Relaxed structures from a DFT study of an adlayer of atomic P on Pt(111)

They can include metastable forms and reference structures, such as a clean host or a free molecule. Learned potentials proposed many of the starting structures, and made any amorphous part.

A slab (PPt76), relaxed in rev-vdW-DF2 with the first 38 atoms held:
77
Lattice="12.1874 0 0 -6.0937 10.5546 0 0 0 22.5" pbc="T T F"
Pt 0 0 6
Pt 4.811 0.555 6
Pt 9.622 1.111 6
Pt 2.245 1.667 6
Pt 7.056 2.222 6
Pt -0.321 2.777 6
Pt 4.49 3.333 6
Pt 9.301 3.889 6
Pt 1.924 4.444 6
Pt 6.735 5 6
Pt -0.641 5.555 6
Pt 4.169 6.111 6
Pt -3.207 6.666 6
Pt 1.604 7.222 6
Pt 6.414 7.777 6
Pt -0.962 8.333 6
Pt 3.849 8.888 6
Pt -3.528 9.444 6
Pt 1.283 9.999 6
Pt 3.207 0.37 8.283
Pt 8.018 0.926 8.283
Pt 0.641 1.481 8.283
Pt 5.452 2.037 8.283
Pt 10.263 2.592 8.283
Pt 2.886 3.148 8.283
Pt 7.697 3.703 8.283
Pt 0.321 4.259 8.283
Pt 5.132 4.814 8.283
Pt -2.245 5.37 8.283
Pt 2.566 5.925 8.283
Pt 7.377 6.481 8.283
Pt 0 7.036 8.283
Pt 4.811 7.592 8.283
Pt -2.566 8.147 8.283
Pt 2.245 8.703 8.283
Pt -5.132 9.258 8.283
Pt -0.321 9.814 8.283
Pt 4.49 10.369 8.283
Pt 1.609 0.185 10.537
Pt 6.417 0.736 10.537
Pt 11.231 1.298 10.532
Pt 3.849 1.85 10.541
Pt 8.665 2.409 10.539
Pt 6.091 3.517 10.537
Pt 8.343 5.182 10.541
Pt 5.771 6.292 10.531
Pt -4.162 7.956 10.535
Pt 5.452 9.07 10.536
Pt -1.919 9.621 10.532
Pt 2.887 10.181 10.543
Pt 1.291 2.972 10.564
Pt -1.273 4.082 10.564
Pt 3.518 4.627 10.564
Pt 0.965 5.738 10.576
Pt -1.592 6.837 10.564
Pt 3.197 7.403 10.563
Pt 0.649 8.505 10.563
Pt 4.818 0.565 12.833
Pt 9.625 1.118 12.83
Pt 2.259 1.641 12.843
Pt 7.061 2.23 12.83
Pt -0.329 2.74 12.829
Pt 4.522 3.325 12.845
Pt 9.285 3.882 12.843
Pt 6.746 5.001 12.834
Pt 4.221 6.12 12.827
Pt -3.226 6.681 12.845
Pt 6.422 7.79 12.83
Pt -0.984 8.374 12.831
Pt 3.877 8.912 12.84
Pt -3.526 9.441 12.833
Pt 1.284 10.035 12.842
Pt -6.077 10.553 12.83
Pt 1.982 4.382 12.94
Pt -0.714 5.549 12.94
Pt 1.643 7.308 12.938
P 0.974 5.748 14.439

A slab (PPt76), relaxed in rev-vdW-DF2 with the first 38 atoms held:
77
Lattice="12.1874 0 0 -6.0937 10.5546 0 0 0 22.5" pbc="T T F"
Pt 0 0 6
Pt 4.811 0.555 6
Pt 9.622 1.111 6
Pt 2.245 1.667 6
Pt 7.056 2.222 6
Pt -0.321 2.777 6
Pt 4.49 3.333 6
Pt 9.301 3.889 6
Pt 1.924 4.444 6
Pt 6.735 5 6
Pt -0.641 5.555 6
Pt 4.169 6.111 6
Pt -3.207 6.666 6
Pt 1.604 7.222 6
Pt 6.414 7.777 6
Pt -0.962 8.333 6
Pt 3.849 8.888 6
Pt -3.528 9.444 6
Pt 1.283 9.999 6
Pt 3.207 0.37 8.283
Pt 8.018 0.926 8.283
Pt 0.641 1.481 8.283
Pt 5.452 2.037 8.283
Pt 10.263 2.592 8.283
Pt 2.886 3.148 8.283
Pt 7.697 3.703 8.283
Pt 0.321 4.259 8.283
Pt 5.132 4.814 8.283
Pt -2.245 5.37 8.283
Pt 2.566 5.925 8.283
Pt 7.377 6.481 8.283
Pt 0 7.036 8.283
Pt 4.811 7.592 8.283
Pt -2.566 8.147 8.283
Pt 2.245 8.703 8.283
Pt -5.132 9.258 8.283
Pt -0.321 9.814 8.283
Pt 4.49 10.369 8.283
Pt 1.607 0.181 10.54
Pt 6.414 0.736 10.536
Pt 3.846 1.848 10.539
Pt 8.665 2.405 10.54
Pt 6.087 3.514 10.537
Pt 8.342 5.178 10.54
Pt 5.767 6.289 10.533
Pt 3.206 7.403 10.54
Pt -4.161 7.95 10.534
Pt 0.642 8.509 10.541
Pt 5.457 9.077 10.535
Pt -1.92 9.614 10.538
Pt 2.894 10.188 10.539
Pt 11.24 1.314 10.563
Pt 1.281 2.966 10.583
Pt -1.271 4.07 10.582
Pt 3.507 4.623 10.564
Pt 0.96 5.728 10.582
Pt -1.589 6.825 10.563
Pt 4.824 0.556 12.833
Pt 9.618 1.103 12.839
Pt 2.284 1.621 12.836
Pt 7.054 2.217 12.83
Pt 4.512 3.327 12.841
Pt 9.253 3.885 12.835
Pt 6.733 5.008 12.834
Pt 4.193 6.12 12.839
Pt -3.221 6.676 12.841
Pt 1.63 7.275 12.834
Pt 6.42 7.776 12.825
Pt -0.961 8.353 12.841
Pt 3.863 8.894 12.832
Pt -3.522 9.433 12.836
Pt 1.284 10.014 12.832
Pt 6.103 10.536 12.837
Pt -0.345 2.703 12.959
Pt 2.012 4.456 12.956
Pt -0.687 5.626 12.957
P 0.327 4.265 14.456

A slab (P3Pt76), relaxed in rev-vdW-DF2 with the first 38 atoms held:
79
Lattice="12.1874 0 0 -6.0937 10.5546 0 0 0 22.5" pbc="T T F"
Pt 0 0 6
Pt 4.811 0.555 6
Pt 9.622 1.111 6
Pt 2.245 1.667 6
Pt 7.056 2.222 6
Pt -0.321 2.777 6
Pt 4.49 3.333 6
Pt 9.301 3.889 6
Pt 1.924 4.444 6
Pt 6.735 5 6
Pt -0.641 5.555 6
Pt 4.169 6.111 6
Pt -3.207 6.666 6
Pt 1.604 7.222 6
Pt 6.414 7.777 6
Pt -0.962 8.333 6
Pt 3.849 8.888 6
Pt -3.528 9.444 6
Pt 1.283 9.999 6
Pt 3.207 0.37 8.283
Pt 8.018 0.926 8.283
Pt 0.641 1.481 8.283
Pt 5.452 2.037 8.283
Pt 10.263 2.592 8.283
Pt 2.886 3.148 8.283
Pt 7.697 3.703 8.283
Pt 0.321 4.259 8.283
Pt 5.132 4.814 8.283
Pt -2.245 5.37 8.283
Pt 2.566 5.925 8.283
Pt 7.377 6.481 8.283
Pt 0 7.036 8.283
Pt 4.811 7.592 8.283
Pt -2.566 8.147 8.283
Pt 2.245 8.703 8.283
Pt -5.132 9.258 8.283
Pt -0.321 9.814 8.283
Pt 4.49 10.369 8.283
Pt 3.837 1.852 10.549
Pt -1.604 6.843 10.517
Pt 0.654 8.516 10.52
Pt 5.465 9.06 10.548
Pt -1.924 9.629 10.529
Pt 2.903 10.193 10.549
Pt 1.605 0.195 10.56
Pt 6.42 0.753 10.554
Pt 11.221 1.302 10.576
Pt 8.66 2.404 10.572
Pt 1.279 2.964 10.558
Pt 6.103 3.513 10.571
Pt -1.293 4.059 10.58
Pt 3.524 4.634 10.576
Pt 8.337 5.166 10.578
Pt 0.967 5.727 10.554
Pt 5.779 6.281 10.557
Pt 3.221 7.394 10.555
Pt -4.178 7.955 10.553
Pt 4.823 0.522 12.843
Pt 4.492 3.298 12.817
Pt -0.641 5.614 12.83
Pt -3.16 6.694 12.826
Pt 1.593 7.253 12.837
Pt -0.952 8.349 12.821
Pt 3.83 8.896 12.829
Pt -3.498 9.427 12.839
Pt 1.271 9.966 12.821
Pt 6.097 10.528 12.833
Pt 9.653 1.049 12.948
Pt 2.297 1.593 12.939
Pt 6.997 2.183 12.949
Pt -0.339 2.777 12.924
Pt 1.927 4.513 12.931
Pt 6.76 4.975 12.925
Pt 4.119 6.119 12.935
Pt 6.46 7.839 12.935
Pt 9.34 3.961 12.958
P 8.663 2.404 14.47
P 1.322 2.952 14.461
P 5.778 6.316 14.467

A slab (P3Pt76), relaxed in rev-vdW-DF2 with the first 38 atoms held:
79
Lattice="12.1874 0 0 -6.0937 10.5546 0 0 0 22.5" pbc="T T F"
Pt 0 0 6
Pt 4.811 0.555 6
Pt 9.622 1.111 6
Pt 2.245 1.667 6
Pt 7.056 2.222 6
Pt -0.321 2.777 6
Pt 4.49 3.333 6
Pt 9.301 3.889 6
Pt 1.924 4.444 6
Pt 6.735 5 6
Pt -0.641 5.555 6
Pt 4.169 6.111 6
Pt -3.207 6.666 6
Pt 1.604 7.222 6
Pt 6.414 7.777 6
Pt -0.962 8.333 6
Pt 3.849 8.888 6
Pt -3.528 9.444 6
Pt 1.283 9.999 6
Pt 3.207 0.37 8.283
Pt 8.018 0.926 8.283
Pt 0.641 1.481 8.283
Pt 5.452 2.037 8.283
Pt 10.263 2.592 8.283
Pt 2.886 3.148 8.283
Pt 7.697 3.703 8.283
Pt 0.321 4.259 8.283
Pt 5.132 4.814 8.283
Pt -2.245 5.37 8.283
Pt 2.566 5.925 8.283
Pt 7.377 6.481 8.283
Pt 0 7.036 8.283
Pt 4.811 7.592 8.283
Pt -2.566 8.147 8.283
Pt 2.245 8.703 8.283
Pt -5.132 9.258 8.283
Pt -0.321 9.814 8.283
Pt 4.49 10.369 8.283
Pt 11.214 1.293 10.548
Pt 5.778 6.296 10.514
Pt -4.15 7.979 10.549
Pt 0.649 8.507 10.547
Pt 5.45 9.072 10.53
Pt 1.612 0.187 10.571
Pt 6.397 0.747 10.575
Pt 3.846 1.842 10.581
Pt 8.654 2.403 10.56
Pt 1.298 2.948 10.57
Pt 6.093 3.504 10.555
Pt -1.286 4.074 10.574
Pt 3.518 4.618 10.553
Pt 8.348 5.179 10.551
Pt 0.964 5.724 10.561
Pt -1.593 6.836 10.557
Pt 3.194 7.404 10.551
Pt -1.919 9.632 10.565
Pt 2.883 10.194 10.559
Pt -0.31 2.747 12.813
Pt 4.517 3.387 12.848
Pt 6.72 5.042 12.82
Pt 4.207 6.125 12.817
Pt -3.231 6.681 12.84
Pt 6.412 7.783 12.828
Pt -0.958 8.324 12.818
Pt 3.873 8.868 12.841
Pt 1.281 9.984 12.828
Pt 6.078 10.53 12.832
Pt 9.662 1.048 12.937
Pt 7.005 2.228 12.937
Pt 9.298 3.947 12.926
Pt 1.969 4.412 12.935
Pt -0.696 5.557 12.938
Pt 1.649 7.284 12.934
Pt -3.557 9.377 12.949
Pt 4.869 0.556 12.962
Pt 2.214 1.701 12.959
P 3.203 0.35 14.485
P 8.678 2.398 14.464
P 0.97 5.755 14.465

A slab (P3Pt76), relaxed in rev-vdW-DF2 with the first 38 atoms held:
79
Lattice="12.1874 0 0 -6.0937 10.5546 0 0 0 22.5" pbc="T T F"
Pt 0 0 6
Pt 4.811 0.555 6
Pt 9.622 1.111 6
Pt 2.245 1.667 6
Pt 7.056 2.222 6
Pt -0.321 2.777 6
Pt 4.49 3.333 6
Pt 9.301 3.889 6
Pt 1.924 4.444 6
Pt 6.735 5 6
Pt -0.641 5.555 6
Pt 4.169 6.111 6
Pt -3.207 6.666 6
Pt 1.604 7.222 6
Pt 6.414 7.777 6
Pt -0.962 8.333 6
Pt 3.849 8.888 6
Pt -3.528 9.444 6
Pt 1.283 9.999 6
Pt 3.207 0.37 8.283
Pt 8.018 0.926 8.283
Pt 0.641 1.481 8.283
Pt 5.452 2.037 8.283
Pt 10.263 2.592 8.283
Pt 2.886 3.148 8.283
Pt 7.697 3.703 8.283
Pt 0.321 4.259 8.283
Pt 5.132 4.814 8.283
Pt -2.245 5.37 8.283
Pt 2.566 5.925 8.283
Pt 7.377 6.481 8.283
Pt 0 7.036 8.283
Pt 4.811 7.592 8.283
Pt -2.566 8.147 8.283
Pt 2.245 8.703 8.283
Pt -5.132 9.258 8.283
Pt -0.321 9.814 8.283
Pt 4.49 10.369 8.283
Pt 3.842 1.844 10.541
Pt 8.659 2.403 10.537
Pt 6.097 3.524 10.547
Pt -1.275 4.062 10.547
Pt -1.598 6.851 10.541
Pt 5.459 9.063 10.54
Pt 2.88 10.178 10.548
Pt 1.615 0.191 10.557
Pt 6.418 0.726 10.552
Pt 11.233 1.301 10.552
Pt 1.29 2.963 10.565
Pt 3.521 4.635 10.578
Pt 8.331 5.181 10.554
Pt 0.976 5.737 10.579
Pt 5.767 6.293 10.563
Pt 3.202 7.389 10.579
Pt -4.18 7.959 10.557
Pt 0.647 8.507 10.562
Pt -1.919 9.609 10.555
Pt 4.821 0.566 12.828
Pt 9.624 1.12 12.843
Pt 7.066 2.214 12.841
Pt 4.524 3.295 12.812
Pt 9.297 3.883 12.844
Pt -0.682 5.546 12.815
Pt -3.193 6.651 12.831
Pt 3.868 8.929 12.81
Pt 6.079 10.553 12.827
Pt 2.29 1.601 12.943
Pt -0.383 2.768 12.93
Pt 1.942 4.468 12.939
Pt 6.78 4.943 12.932
Pt 4.147 6.105 12.941
Pt 1.626 7.194 12.942
Pt 6.453 7.844 12.935
Pt -1.031 8.328 12.941
Pt -3.521 9.44 12.851
Pt 1.313 10.06 12.931
P 1.274 2.931 14.47
P 5.815 6.302 14.468
P 0.628 8.541 14.471

A slab (P3Pt76), relaxed in rev-vdW-DF2 with the first 38 atoms held:
79
Lattice="12.1874 0 0 -6.0937 10.5546 0 0 0 22.5" pbc="T T F"
Pt 0 0 6
Pt 4.811 0.555 6
Pt 9.622 1.111 6
Pt 2.245 1.667 6
Pt 7.056 2.222 6
Pt -0.321 2.777 6
Pt 4.49 3.333 6
Pt 9.301 3.889 6
Pt 1.924 4.444 6
Pt 6.735 5 6
Pt -0.641 5.555 6
Pt 4.169 6.111 6
Pt -3.207 6.666 6
Pt 1.604 7.222 6
Pt 6.414 7.777 6
Pt -0.962 8.333 6
Pt 3.849 8.888 6
Pt -3.528 9.444 6
Pt 1.283 9.999 6
Pt 3.207 0.37 8.283
Pt 8.018 0.926 8.283
Pt 0.641 1.481 8.283
Pt 5.452 2.037 8.283
Pt 10.263 2.592 8.283
Pt 2.886 3.148 8.283
Pt 7.697 3.703 8.283
Pt 0.321 4.259 8.283
Pt 5.132 4.814 8.283
Pt -2.245 5.37 8.283
Pt 2.566 5.925 8.283
Pt 7.377 6.481 8.283
Pt 0 7.036 8.283
Pt 4.811 7.592 8.283
Pt -2.566 8.147 8.283
Pt 2.245 8.703 8.283
Pt -5.132 9.258 8.283
Pt -0.321 9.814 8.283
Pt 4.49 10.369 8.283
Pt 1.278 2.949 10.55
Pt -1.304 4.064 10.55
Pt 3.532 4.625 10.531
Pt 0.962 5.739 10.518
Pt 5.793 6.271 10.546
Pt -1.601 6.852 10.533
Pt 1.595 0.18 10.555
Pt 6.433 0.747 10.57
Pt 11.216 1.28 10.579
Pt 3.84 1.845 10.552
Pt 8.667 2.396 10.595
Pt 6.107 3.503 10.564
Pt 8.341 5.17 10.571
Pt 3.226 7.412 10.551
Pt -4.164 7.967 10.556
Pt 0.649 8.537 10.553
Pt 5.45 9.068 10.575
Pt -1.931 9.632 10.555
Pt 2.891 10.181 10.572
Pt 4.819 0.554 12.83
Pt -0.306 2.83 12.832
Pt 4.459 3.338 12.832
Pt 1.929 4.473 12.829
Pt -0.618 5.568 12.829
Pt 4.161 6.088 12.84
Pt -3.174 6.679 12.831
Pt 1.597 7.192 12.812
Pt 6.42 7.74 12.829
Pt -0.949 8.305 12.845
Pt 9.663 1.144 12.946
Pt 2.268 1.74 12.922
Pt 7.007 2.193 12.95
Pt 6.696 5.051 12.94
Pt 3.884 8.803 12.944
Pt -3.476 9.383 12.932
Pt 1.217 9.971 12.947
Pt 6.08 10.55 12.92
Pt 9.38 3.917 12.961
P 1.647 0.191 14.456
P 7.701 3.728 14.473
P 2.888 10.151 14.466

A slab (P6Pt76), relaxed in rev-vdW-DF2 with the first 38 atoms held:
82
Lattice="12.1874 0 0 -6.0937 10.5546 0 0 0 22.5" pbc="T T F"
Pt 0 0 6
Pt 4.811 0.555 6
Pt 9.622 1.111 6
Pt 2.245 1.667 6
Pt 7.056 2.222 6
Pt -0.321 2.777 6
Pt 4.49 3.333 6
Pt 9.301 3.889 6
Pt 1.924 4.444 6
Pt 6.735 5 6
Pt -0.641 5.555 6
Pt 4.169 6.111 6
Pt -3.207 6.666 6
Pt 1.604 7.222 6
Pt 6.414 7.777 6
Pt -0.962 8.333 6
Pt 3.849 8.888 6
Pt -3.528 9.444 6
Pt 1.283 9.999 6
Pt 3.207 0.37 8.283
Pt 8.018 0.926 8.283
Pt 0.641 1.481 8.283
Pt 5.452 2.037 8.283
Pt 10.263 2.592 8.283
Pt 2.886 3.148 8.283
Pt 7.697 3.703 8.283
Pt 0.321 4.259 8.283
Pt 5.132 4.814 8.283
Pt -2.245 5.37 8.283
Pt 2.566 5.925 8.283
Pt 7.377 6.481 8.283
Pt 0 7.036 8.283
Pt 4.811 7.592 8.283
Pt -2.566 8.147 8.283
Pt 2.245 8.703 8.283
Pt -5.132 9.258 8.283
Pt -0.321 9.814 8.283
Pt 4.49 10.369 8.283
Pt 3.856 1.843 10.546
Pt 8.659 2.41 10.545
Pt 5.768 6.283 10.545
Pt 1.617 0.167 10.564
Pt 6.42 0.726 10.58
Pt 11.228 1.308 10.562
Pt 1.288 2.95 10.57
Pt 6.094 3.512 10.584
Pt -1.284 4.077 10.578
Pt 3.516 4.619 10.583
Pt 8.34 5.19 10.58
Pt 0.965 5.743 10.575
Pt -1.598 6.839 10.576
Pt 3.203 7.393 10.576
Pt -4.174 7.956 10.566
Pt 0.635 8.51 10.573
Pt 5.437 9.06 10.565
Pt -1.915 9.622 10.579
Pt 2.89 10.187 10.568
Pt 6.096 10.547 12.835
Pt 4.842 0.53 12.926
Pt 9.676 1.095 12.927
Pt 2.213 1.62 12.926
Pt 7.033 2.202 12.917
Pt -0.308 2.716 12.939
Pt 4.491 3.35 12.922
Pt 9.307 3.915 12.919
Pt 1.957 4.448 12.936
Pt 6.763 4.977 12.926
Pt -0.649 5.564 12.939
Pt 4.143 6.084 12.923
Pt -3.211 6.629 12.932
Pt 1.605 7.201 12.932
Pt 6.4 7.819 12.924
Pt -0.939 8.328 12.935
Pt 3.895 8.917 12.936
Pt -3.578 9.456 12.939
Pt 1.262 10.014 12.936
P 3.848 1.842 14.493
P 8.661 2.401 14.487
P 0.322 4.238 14.5
P 5.777 6.293 14.49
P -2.572 8.146 14.498
P 2.261 8.702 14.5

A slab (P6Pt76), relaxed in rev-vdW-DF2 with the first 38 atoms held:
82
Lattice="12.1874 0 0 -6.0937 10.5546 0 0 0 22.5" pbc="T T F"
Pt 0 0 6
Pt 4.811 0.555 6
Pt 9.622 1.111 6
Pt 2.245 1.667 6
Pt 7.056 2.222 6
Pt -0.321 2.777 6
Pt 4.49 3.333 6
Pt 9.301 3.889 6
Pt 1.924 4.444 6
Pt 6.735 5 6
Pt -0.641 5.555 6
Pt 4.169 6.111 6
Pt -3.207 6.666 6
Pt 1.604 7.222 6
Pt 6.414 7.777 6
Pt -0.962 8.333 6
Pt 3.849 8.888 6
Pt -3.528 9.444 6
Pt 1.283 9.999 6
Pt 3.207 0.37 8.283
Pt 8.018 0.926 8.283
Pt 0.641 1.481 8.283
Pt 5.452 2.037 8.283
Pt 10.263 2.592 8.283
Pt 2.886 3.148 8.283
Pt 7.697 3.703 8.283
Pt 0.321 4.259 8.283
Pt 5.132 4.814 8.283
Pt -2.245 5.37 8.283
Pt 2.566 5.925 8.283
Pt 7.377 6.481 8.283
Pt 0 7.036 8.283
Pt 4.811 7.592 8.283
Pt -2.566 8.147 8.283
Pt 2.245 8.703 8.283
Pt -5.132 9.258 8.283
Pt -0.321 9.814 8.283
Pt 4.49 10.369 8.283
Pt 11.236 1.281 10.546
Pt 3.851 1.86 10.549
Pt 0.964 5.725 10.543
Pt 0.658 8.507 10.532
Pt -1.92 9.643 10.547
Pt 1.606 0.178 10.581
Pt 6.421 0.754 10.56
Pt 8.669 2.389 10.57
Pt 1.284 2.958 10.585
Pt 6.097 3.525 10.576
Pt -1.292 4.057 10.585
Pt 3.537 4.632 10.58
Pt 8.338 5.181 10.575
Pt 5.789 6.296 10.605
Pt -1.607 6.825 10.555
Pt 3.22 7.395 10.565
Pt -4.179 7.955 10.579
Pt 5.474 9.048 10.607
Pt 2.916 10.166 10.565
Pt -0.924 8.353 12.798
Pt 1.277 9.989 12.833
Pt 4.886 0.517 12.948
Pt 9.589 1.061 12.93
Pt 2.229 1.657 12.922
Pt 7.073 2.165 12.933
Pt -0.317 2.786 12.924
Pt 4.498 3.351 12.924
Pt 9.343 3.89 12.94
Pt 1.941 4.418 12.935
Pt 6.721 5.007 12.942
Pt -0.657 5.543 12.924
Pt 4.148 6.056 12.923
Pt -3.121 6.644 12.902
Pt 1.585 7.264 12.916
Pt 3.79 8.899 12.931
Pt -3.455 9.487 12.891
Pt -6.055 10.515 12.919
Pt 6.462 7.766 13.125
P 11.234 1.269 14.488
P 3.861 1.831 14.491
P 7.704 3.682 14.499
P 0.964 5.753 14.497
P 4.649 7.559 14.539
P -3.89 8.001 14.536

A slab (P6Pt76), relaxed in rev-vdW-DF2 with the first 38 atoms held:
82
Lattice="12.1874 0 0 -6.0937 10.5546 0 0 0 22.5" pbc="T T F"
Pt 0 0 6
Pt 4.811 0.555 6
Pt 9.622 1.111 6
Pt 2.245 1.667 6
Pt 7.056 2.222 6
Pt -0.321 2.777 6
Pt 4.49 3.333 6
Pt 9.301 3.889 6
Pt 1.924 4.444 6
Pt 6.735 5 6
Pt -0.641 5.555 6
Pt 4.169 6.111 6
Pt -3.207 6.666 6
Pt 1.604 7.222 6
Pt 6.414 7.777 6
Pt -0.962 8.333 6
Pt 3.849 8.888 6
Pt -3.528 9.444 6
Pt 1.283 9.999 6
Pt 3.207 0.37 8.283
Pt 8.018 0.926 8.283
Pt 0.641 1.481 8.283
Pt 5.452 2.037 8.283
Pt 10.263 2.592 8.283
Pt 2.886 3.148 8.283
Pt 7.697 3.703 8.283
Pt 0.321 4.259 8.283
Pt 5.132 4.814 8.283
Pt -2.245 5.37 8.283
Pt 2.566 5.925 8.283
Pt 7.377 6.481 8.283
Pt 0 7.036 8.283
Pt 4.811 7.592 8.283
Pt -2.566 8.147 8.283
Pt 2.245 8.703 8.283
Pt -5.132 9.258 8.283
Pt -0.321 9.814 8.283
Pt 4.49 10.369 8.283
Pt 1.288 2.957 10.54
Pt 5.78 6.278 10.55
Pt -1.603 6.862 10.545
Pt 1.624 0.171 10.563
Pt 6.429 0.739 10.605
Pt 11.223 1.295 10.554
Pt 3.857 1.843 10.567
Pt 8.639 2.405 10.589
Pt 6.112 3.502 10.598
Pt -1.286 4.067 10.555
Pt 3.542 4.61 10.579
Pt 8.348 5.189 10.577
Pt 0.992 5.743 10.56
Pt 3.214 7.39 10.576
Pt -4.176 7.964 10.575
Pt 0.643 8.516 10.572
Pt 5.436 9.053 10.559
Pt -1.91 9.637 10.578
Pt 2.887 10.185 10.57
Pt -0.607 5.562 12.806
Pt 6.107 10.526 12.817
Pt 4.782 0.52 12.923
Pt 9.703 1.07 12.909
Pt 2.231 1.619 12.921
Pt -0.337 2.772 12.906
Pt 4.456 3.354 12.915
Pt 9.369 3.964 12.915
Pt 1.926 4.473 12.932
Pt 6.787 4.985 12.918
Pt 4.15 6.081 12.924
Pt -3.192 6.64 12.93
Pt 1.593 7.176 12.943
Pt 6.411 7.813 12.928
Pt -0.928 8.328 12.924
Pt 3.899 8.898 12.939
Pt 1.268 10.008 12.933
Pt -3.568 9.466 12.957
Pt 7.106 2.218 13.107
P 5.301 2.013 14.534
P 8.929 2.445 14.531
P 1.273 2.956 14.494
P 5.787 6.284 14.488
P -2.547 8.147 14.501
P 2.256 8.691 14.497

A slab (P6Pt76), relaxed in rev-vdW-DF2 with the first 38 atoms held:
82
Lattice="12.1874 0 0 -6.0937 10.5546 0 0 0 22.5" pbc="T T F"
Pt 0 0 6
Pt 4.811 0.555 6
Pt 9.622 1.111 6
Pt 2.245 1.667 6
Pt 7.056 2.222 6
Pt -0.321 2.777 6
Pt 4.49 3.333 6
Pt 9.301 3.889 6
Pt 1.924 4.444 6
Pt 6.735 5 6
Pt -0.641 5.555 6
Pt 4.169 6.111 6
Pt -3.207 6.666 6
Pt 1.604 7.222 6
Pt 6.414 7.777 6
Pt -0.962 8.333 6
Pt 3.849 8.888 6
Pt -3.528 9.444 6
Pt 1.283 9.999 6
Pt 3.207 0.37 8.283
Pt 8.018 0.926 8.283
Pt 0.641 1.481 8.283
Pt 5.452 2.037 8.283
Pt 10.263 2.592 8.283
Pt 2.886 3.148 8.283
Pt 7.697 3.703 8.283
Pt 0.321 4.259 8.283
Pt 5.132 4.814 8.283
Pt -2.245 5.37 8.283
Pt 2.566 5.925 8.283
Pt 7.377 6.481 8.283
Pt 0 7.036 8.283
Pt 4.811 7.592 8.283
Pt -2.566 8.147 8.283
Pt 2.245 8.703 8.283
Pt -5.132 9.258 8.283
Pt -0.321 9.814 8.283
Pt 4.49 10.369 8.283
Pt 11.217 1.289 10.54
Pt 0.952 5.732 10.544
Pt 3.196 7.404 10.529
Pt 1.608 0.187 10.579
Pt 6.402 0.753 10.611
Pt 3.859 1.836 10.583
Pt 8.653 2.409 10.578
Pt 1.267 2.957 10.575
Pt 6.089 3.519 10.572
Pt -1.299 4.075 10.587
Pt 3.518 4.613 10.558
Pt 8.348 5.194 10.574
Pt 5.795 6.29 10.557
Pt -1.597 6.858 10.58
Pt -4.152 7.969 10.551
Pt 0.643 8.524 10.567
Pt 5.47 9.066 10.559
Pt -1.911 9.647 10.597
Pt 2.866 10.198 10.563
Pt 4.184 6.147 12.811
Pt 3.857 8.859 12.815
Pt 9.599 1.07 12.922
Pt 2.178 1.677 12.895
Pt 7.066 2.2 12.936
Pt -0.344 2.808 12.927
Pt 4.492 3.429 12.909
Pt 9.324 3.919 12.943
Pt 1.943 4.437 12.915
Pt 6.697 5.044 12.943
Pt -0.672 5.554 12.941
Pt -3.178 6.671 12.932
Pt 1.658 7.239 12.917
Pt 6.356 7.766 12.947
Pt -0.954 8.298 12.909
Pt -3.523 9.481 12.916
Pt 1.366 9.982 12.939
Pt 6.098 10.513 12.918
Pt 4.809 0.599 13.116
P 11.228 1.277 14.492
P 3.692 2.066 14.529
P 7.685 3.72 14.501
P 0.979 5.75 14.495
P -4.182 7.986 14.494
P -0.204 9.686 14.536

A slab (P7Pt76), relaxed in rev-vdW-DF2 with the first 38 atoms held:
83
Lattice="12.1874 0 0 -6.0937 10.5546 0 0 0 22.5" pbc="T T F"
Pt 0 0 6
Pt 4.811 0.555 6
Pt 9.622 1.111 6
Pt 2.245 1.667 6
Pt 7.056 2.222 6
Pt -0.321 2.777 6
Pt 4.49 3.333 6
Pt 9.301 3.889 6
Pt 1.924 4.444 6
Pt 6.735 5 6
Pt -0.641 5.555 6
Pt 4.169 6.111 6
Pt -3.207 6.666 6
Pt 1.604 7.222 6
Pt 6.414 7.777 6
Pt -0.962 8.333 6
Pt 3.849 8.888 6
Pt -3.528 9.444 6
Pt 1.283 9.999 6
Pt 3.207 0.37 8.283
Pt 8.018 0.926 8.283
Pt 0.641 1.481 8.283
Pt 5.452 2.037 8.283
Pt 10.263 2.592 8.283
Pt 2.886 3.148 8.283
Pt 7.697 3.703 8.283
Pt 0.321 4.259 8.283
Pt 5.132 4.814 8.283
Pt -2.245 5.37 8.283
Pt 2.566 5.925 8.283
Pt 7.377 6.481 8.283
Pt 0 7.036 8.283
Pt 4.811 7.592 8.283
Pt -2.566 8.147 8.283
Pt 2.245 8.703 8.283
Pt -5.132 9.258 8.283
Pt -0.321 9.814 8.283
Pt 4.49 10.369 8.283
Pt 11.227 1.285 10.538
Pt 0.962 5.733 10.54
Pt 1.61 0.185 10.572
Pt 6.416 0.751 10.602
Pt 3.868 1.842 10.576
Pt 8.662 2.398 10.569
Pt 1.28 2.962 10.569
Pt 6.097 3.526 10.57
Pt -1.296 4.073 10.581
Pt 3.534 4.635 10.566
Pt 8.346 5.198 10.569
Pt 5.789 6.302 10.597
Pt -1.596 6.858 10.568
Pt 3.21 7.406 10.559
Pt -4.179 7.967 10.579
Pt 0.652 8.522 10.563
Pt 5.468 9.059 10.595
Pt -1.906 9.647 10.578
Pt 2.888 10.174 10.573
Pt 9.608 1.081 12.917
Pt 2.194 1.679 12.891
Pt 7.074 2.205 12.926
Pt -0.334 2.798 12.918
Pt 4.496 3.402 12.896
Pt 9.338 3.902 12.936
Pt 1.934 4.423 12.921
Pt 6.728 5.027 12.934
Pt -0.664 5.535 12.93
Pt 4.154 6.081 12.906
Pt -3.139 6.65 12.907
Pt 1.611 7.224 12.905
Pt -0.941 8.299 12.897
Pt 3.824 8.902 12.918
Pt -3.475 9.505 12.884
Pt 1.353 9.997 12.93
Pt -6.058 10.526 12.913
Pt 4.832 0.605 13.117
Pt 6.459 7.774 13.117
P 11.24 1.278 14.491
P 3.701 2.057 14.535
P 7.705 3.709 14.504
P 0.96 5.729 14.504
P 4.653 7.559 14.545
P -3.909 8.022 14.537
P -0.201 9.68 14.541
